Relaxed surfaces of TlGaO3 (P63/mmc)

Miller indices refer to the conventional cell with roughly a = 3.4 Å, c = 12.2 Å. A slab's termination, or an adsorbate's site, needn't be the most stable one. Unless it was free, the lattice is the bulk crystal's, which may come from another functional.

A (11-20) slab (14 Ga, 42 O and 14 Tl atoms), relaxed in r2SCAN:
70
Lattice="5.8662 0 0 0 12.2554 0 0 0 24.5605" pbc="T T F"
O 1.732 1.196 6.993
O 1.732 4.932 6.993
O 4.134 7.324 6.993
O 4.134 11.059 6.993
Tl 0 0 7.101
Tl 0 6.128 7.101
O 5.56 3.064 7.287
O 0.306 9.192 7.287
Ga 1.49 3.064 7.43
Ga 4.376 9.192 7.43
Tl 2.933 0 8.729
Tl 2.933 6.128 8.729
O 4.758 1.068 8.85
O 4.758 5.06 8.85
O 1.109 7.195 8.85
O 1.109 11.188 8.85
O 2.733 3.064 8.876
Ga 4.673 3.064 8.887
Ga 1.193 9.192 8.887
O 3.133 9.192 8.876
Tl 0 0 10.57
O 1.896 1.132 10.57
Ga 1.81 3.064 10.614
O 5.707 3.064 10.551
O 1.896 4.995 10.57
Tl 0 6.128 10.57
O 3.97 7.26 10.57
O 0.159 9.192 10.551
Ga 4.056 9.192 10.614
O 3.97 11.123 10.57
Tl 2.933 0 12.28
O 4.849 1.131 12.28
O 2.826 3.064 12.28
Ga 4.77 3.064 12.28
O 4.849 4.997 12.28
Tl 2.933 6.128 12.28
O 1.017 7.258 12.28
Ga 1.096 9.192 12.28
O 3.041 9.192 12.28
O 1.017 11.125 12.28
Ga 1.81 3.064 13.946
Ga 4.056 9.192 13.946
Tl 0 0 13.99
O 1.896 1.132 13.99
O 5.707 3.064 14.009
O 1.896 4.995 13.99
Tl 0 6.128 13.99
O 3.97 7.26 13.99
O 0.159 9.192 14.009
O 3.97 11.123 13.99
O 4.758 1.068 15.711
O 2.733 3.064 15.684
Ga 4.673 3.064 15.674
O 4.758 5.06 15.711
O 1.109 7.195 15.711
Ga 1.193 9.192 15.674
O 3.133 9.192 15.684
O 1.109 11.188 15.711
Tl 2.933 0 15.831
Tl 2.933 6.128 15.831
Ga 1.49 3.064 17.13
Ga 4.376 9.192 17.13
O 5.56 3.064 17.274
O 0.306 9.192 17.274
Tl 0 0 17.459
Tl 0 6.128 17.459
O 1.732 1.196 17.568
O 1.732 4.932 17.568
O 4.134 7.324 17.568
O 4.134 11.059 17.568

A (11-20) slab (20 Ga, 60 O and 20 Tl atoms), relaxed in r2SCAN with the first 40 atoms held:
100
Lattice="5.8662 0 0 0 12.2554 0 0 0 29.6408" pbc="T T F"
Tl 2.933 0 12.28
O 4.888 1.113 12.28
O 2.933 3.064 12.28
Ga 4.888 3.064 12.28
O 4.888 5.015 12.28
Tl 2.933 6.128 12.28
O 0.978 7.24 12.28
Ga 0.978 9.192 12.28
O 2.933 9.192 12.28
O 0.978 11.143 12.28
Tl 0 0 13.974
O 1.955 1.113 13.974
O 0 3.064 13.974
Ga 1.955 3.064 13.974
O 1.955 5.015 13.974
Tl 0 6.128 13.974
O 3.911 7.24 13.974
O 0 9.192 13.974
Ga 3.911 9.192 13.974
O 3.911 11.143 13.974
Tl 2.933 0 15.667
O 4.888 1.113 15.667
O 2.933 3.064 15.667
Ga 4.888 3.064 15.667
O 4.888 5.015 15.667
Tl 2.933 6.128 15.667
O 0.978 7.24 15.667
Ga 0.978 9.192 15.667
O 2.933 9.192 15.667
O 0.978 11.143 15.667
Tl 0 0 17.361
O 1.955 1.113 17.361
O 0 3.064 17.361
Ga 1.955 3.064 17.361
O 1.955 5.015 17.361
Tl 0 6.128 17.361
O 3.911 7.24 17.361
O 0 9.192 17.361
Ga 3.911 9.192 17.361
O 3.911 11.143 17.361
O 1.738 1.191 7.009
O 1.738 4.937 7.009
O 4.128 7.319 7.009
O 4.128 11.065 7.009
Tl 0 0 7.111
Tl 0 6.128 7.111
O 5.576 3.064 7.289
O 0.291 9.192 7.289
Ga 1.505 3.064 7.442
Ga 4.361 9.192 7.442
Tl 2.933 0 8.741
Tl 2.933 6.128 8.741
O 4.769 1.069 8.862
O 2.761 3.064 8.875
Ga 4.699 3.064 8.894
O 4.769 5.059 8.862
O 1.097 7.197 8.862
Ga 1.167 9.192 8.894
O 3.105 9.192 8.875
O 1.097 11.186 8.862
O 5.764 3.064 10.546
O 0.103 9.192 10.546
Tl 0 0 10.569
O 1.924 1.135 10.579
Ga 1.875 3.064 10.628
O 1.924 4.993 10.579
Tl 0 6.128 10.569
O 3.942 7.263 10.579
Ga 3.992 9.192 10.628
O 3.942 11.12 10.579
Ga 4.808 3.064 19.012
Ga 1.058 9.192 19.012
Tl 2.933 0 19.072
O 4.857 1.135 19.062
O 2.83 3.064 19.095
O 4.857 4.993 19.062
Tl 2.933 6.128 19.072
O 1.009 7.263 19.062
O 3.036 9.192 19.095
O 1.009 11.12 19.062
Ga 1.766 3.064 20.747
Ga 4.1 9.192 20.747
O 1.836 1.069 20.779
O 5.694 3.064 20.765
O 1.836 5.059 20.779
O 4.03 7.197 20.779
O 0.172 9.192 20.765
O 4.03 11.186 20.779
Tl 0 0 20.9
Tl 0 6.128 20.9
Ga 4.438 3.064 22.199
Ga 1.428 9.192 22.199
O 2.642 3.064 22.352
O 3.224 9.192 22.352
Tl 2.933 0 22.53
Tl 2.933 6.128 22.53
O 4.671 1.191 22.632
O 4.671 4.937 22.632
O 1.195 7.319 22.632
O 1.195 11.065 22.632
